Relaxed structures: R-3c CaCO3(10-11) on Pnna BiNbO4(010)

2 cells of CaCO3(10-11) on 2 of BiNbO4(010), with [1-210] along [001]; the film is strained by −0.5% and −1.7% in the plane and +1.0% along its normal. The learned potential PET-MAD placed the film on the substrate, for up to three pairs of terminations. DFT then relaxed up to 6 Å on each side of the interface, with the rest of the substrate held and the rest of the film rigid, and the same atoms of each slab alone.

The interface (16 Bi, 18 C, 18 Ca, 16 Nb and 118 O atoms), relaxed in r2SCAN+rVV10:
186
Lattice="4.9798 0 0 0 11.3611 0 0 0 56" pbc="T T F"
Bi 3.579 4.158 6.778
Bi 3.579 9.838 6.778
O 4.368 2.336 7.354
O 4.368 8.016 7.354
O 0.292 5.044 7.498
O 0.292 10.724 7.498
O 2.464 0.698 8.557
O 2.586 3.715 8.574
O 2.464 6.378 8.557
O 2.586 9.396 8.574
Nb 3.707 1.892 9.123
Nb 3.707 7.573 9.123
Nb 1.115 4.854 9.238
Nb 1.115 10.535 9.238
O 4.965 0.695 9.906
O 0.068 3.488 9.878
O 4.965 6.376 9.906
O 0.068 9.169 9.878
O 2.889 2.359 10.893
O 2.889 8.04 10.893
O 2.036 5.189 10.994
O 2.036 10.87 10.994
Bi 1.369 1.42 12.087
Bi 3.611 4.26 12.087
Bi 1.369 7.101 12.087
Bi 3.611 9.941 12.087
O 2.907 0.469 13.241
O 2.073 3.31 13.241
O 2.907 6.15 13.241
O 2.073 8.99 13.241
O 0.025 2.041 14.335
O 4.955 4.881 14.335
O 0.025 7.722 14.335
O 4.955 10.562 14.335
Nb 3.735 0.859 15.005
Nb 1.245 3.699 15.005
Nb 3.735 6.54 15.005
Nb 1.245 9.38 15.005
O 2.465 2.041 15.675
O 2.515 4.881 15.675
O 2.465 7.722 15.675
O 2.515 10.562 15.675
O 4.563 0.469 16.77
O 0.417 3.31 16.77
O 4.563 6.15 16.77
O 0.417 8.99 16.77
Bi 1.121 1.42 17.923
Bi 3.859 4.26 17.923
Bi 1.121 7.101 17.923
Bi 3.859 9.941 17.923
O 4.563 2.371 19.077
O 0.417 5.211 19.077
O 4.563 8.052 19.077
O 0.417 10.892 19.077
O 2.465 0.799 20.172
O 2.515 3.639 20.172
O 2.465 6.48 20.172
O 2.515 9.32 20.172
Nb 3.735 1.981 20.842
Nb 1.245 4.821 20.842
Nb 3.735 7.662 20.842
Nb 1.245 10.502 20.842
O 0.025 0.799 21.512
O 4.955 3.639 21.512
O 0.025 6.48 21.512
O 4.955 9.32 21.512
O 2.907 2.371 22.606
O 2.073 5.211 22.606
O 2.907 8.052 22.606
O 2.073 10.892 22.606
Bi 1.369 1.42 23.76
Bi 3.611 4.26 23.76
Bi 1.369 7.101 23.76
Bi 3.611 9.941 23.76
O 2.94 6.17 24.84
O 2.928 0.464 24.917
O 2.065 3.315 24.939
O 2.101 9.036 24.989
O 4.814 4.773 25.938
O 0.066 1.953 26.03
O 0.094 7.692 26.003
O 4.87 10.432 26.097
Nb 3.87 0.695 26.643
Nb 3.856 6.459 26.621
Nb 1.211 3.725 26.704
Nb 1.313 9.333 26.819
O 2.519 2.013 27.259
O 2.296 5.077 27.289
O 2.527 7.719 27.275
O 2.384 10.701 27.491
O 4.563 6.113 28.333
O 0.538 3.245 28.442
O 4.668 0.457 28.481
O 0.624 8.784 28.561
Bi 1.468 1.465 28.999
Bi 1.44 6.784 29.035
Ca 4.314 10.057 30.087
O 3.301 7.962 30.624
O 1.822 10.512 30.837
O 0.326 7.115 31.166
O 3.371 0.609 31.429
C 4.045 7.244 31.405
C 2.165 0.176 31.55
O 1.314 0.784 32.305
O 2.504 3.576 32.45
O 3.524 6.734 32.449
Ca 4.448 2.389 32.478
Ca 1.79 8.376 32.478
O 4.752 9.527 32.454
C 1.874 4.064 33.436
O 0.58 4.175 33.395
C 4.245 9.883 33.564
O 2.966 9.932 33.696
O 3.697 1.599 34.508
O 2.485 4.437 34.519
Ca 4.323 5.862 34.462
O 1.167 7.344 34.495
Ca 1.781 0.27 34.591
O 0.013 10.17 34.571
C 4.316 1.922 35.587
O 0.62 1.984 35.573
C 1.821 7.588 35.577
O 3.106 7.572 35.577
Ca 1.83 3.626 36.632
O 4.97 5.078 36.6
Ca 4.32 9.306 36.632
O 2.48 10.758 36.6
O 3.672 2.175 36.665
O 1.182 7.855 36.665
O 3.034 5.313 37.691
C 4.328 5.315 37.694
O 0.545 10.993 37.691
C 1.838 10.995 37.694
O 1.184 2.768 38.722
O 3.674 8.449 38.722
Ca 4.322 1.319 38.753
O 4.97 5.552 38.785
Ca 1.832 7 38.753
O 2.48 11.232 38.785
C 1.828 3.009 39.814
O 3.115 3.004 39.814
O 0.625 8.685 39.814
C 4.318 8.69 39.814
O 4.97 0.464 40.839
O 2.48 6.144 40.839
O 1.182 3.241 40.904
Ca 4.32 4.692 40.872
O 3.672 8.922 40.904
Ca 1.83 10.372 40.872
O 3.034 0.699 41.931
C 4.328 0.7 41.933
O 0.545 6.379 41.931
C 1.838 6.381 41.933
O 4.97 0.937 43.024
Ca 1.832 2.385 42.992
O 3.674 3.835 42.962
O 2.48 6.618 43.024
Ca 4.322 8.066 42.992
O 1.184 9.515 42.962
O 0.613 4.031 44.099
C 4.311 4.061 44.05
C 1.804 9.743 44.062
O 3.087 9.749 44.101
O 2.301 1.293 44.913
O 4.942 7.099 45.025
O 3.641 4.292 45.125
O 1.13 9.954 45.144
Ca 4.321 0.091 45.157
Ca 1.833 5.751 45.182
C 1.905 1.631 46.077
C 4.382 7.42 46.145
O 3.087 7.408 46.193
O 0.653 1.656 46.37
O 2.776 1.879 46.983
Ca 1.89 9.075 47.145
Ca 4.385 3.559 47.186
O 0.083 7.732 47.154
O 1.454 4.7 47.256
O 3.728 10.543 47.412
C 4.487 11.025 48.339
C 1.797 4.089 48.351
O 0.766 10.697 48.371
O 2.967 4.151 48.813
O 0.911 3.327 48.92
Ca 1.849 1.28 48.976
O 4.05 0.49 49.211

The strained slab of R-3c CaCO3(10-11) alone (18 C, 18 Ca and 54 O atoms), relaxed in r2SCAN+rVV10:
90
Lattice="4.9798 0 0 0 11.3611 0 0 0 32" pbc="T T F"
O 1.611 11.247 6.616
Ca 4.452 10.36 6.706
O 0.395 7.879 6.92
O 3.241 8.433 6.9
O 3.385 0.921 7.442
C 4.216 7.761 7.432
C 2.106 0.674 7.489
O 1.397 1.206 8.429
O 3.995 7.102 8.526
Ca 4.445 2.565 8.68
O 2.765 4.08 8.715
Ca 1.821 8.19 8.657
O 0.217 9.923 8.817
O 0.687 4.296 9.507
O 3.092 9.999 9.55
C 1.971 4.318 9.67
C 4.354 10.095 9.766
Ca 4.341 5.904 10.588
Ca 1.824 0.251 10.68
O 3.612 1.744 10.674
O 1.154 7.376 10.693
O 2.431 4.624 10.845
O 4.801 10.412 10.925
O 0.593 1.967 11.693
O 3.105 7.609 11.735
C 4.288 1.954 11.753
C 1.822 7.604 11.773
Ca 1.834 3.613 12.828
O 4.973 5.065 12.796
Ca 4.324 9.293 12.828
O 2.483 10.745 12.796
O 3.676 2.162 12.861
O 1.186 7.842 12.861
O 3.038 5.3 13.887
C 4.332 5.302 13.89
O 0.548 10.98 13.887
C 1.842 10.982 13.89
Ca 4.325 1.306 14.948
O 1.188 2.755 14.918
Ca 1.836 6.987 14.948
O 3.678 8.436 14.918
O 4.973 5.539 14.98
O 2.483 11.219 14.98
C 1.832 2.996 16.01
O 3.119 2.991 16.01
O 0.629 8.672 16.01
C 4.322 8.677 16.01
O 4.973 0.451 17.035
O 2.483 6.131 17.035
O 1.186 3.228 17.1
Ca 4.324 4.679 17.068
O 3.676 8.909 17.1
Ca 1.834 10.359 17.068
O 3.038 0.686 18.127
C 4.332 0.688 18.129
O 0.548 6.366 18.127
C 1.842 6.368 18.129
O 4.973 0.924 19.22
Ca 1.836 2.372 19.188
O 3.678 3.822 19.158
O 2.483 6.605 19.22
Ca 4.325 8.053 19.188
O 1.188 9.502 19.158
C 4.315 4.048 20.246
O 0.617 4.018 20.294
C 1.808 9.73 20.259
O 3.091 9.736 20.297
O 2.305 1.28 21.109
O 4.946 7.086 21.221
O 3.645 4.279 21.321
O 1.134 9.942 21.34
Ca 4.325 0.078 21.353
Ca 1.837 5.739 21.378
C 1.909 1.618 22.273
C 4.386 7.407 22.341
O 3.091 7.395 22.389
O 0.657 1.643 22.566
O 2.779 1.866 23.179
Ca 1.894 9.062 23.341
Ca 4.388 3.546 23.382
O 0.087 7.719 23.35
O 1.458 4.687 23.452
O 3.732 10.53 23.608
C 1.801 4.076 24.547
C 4.491 11.012 24.535
O 0.77 10.684 24.567
O 2.971 4.138 25.009
O 0.915 3.314 25.116
Ca 1.853 1.267 25.172
O 4.054 0.477 25.407
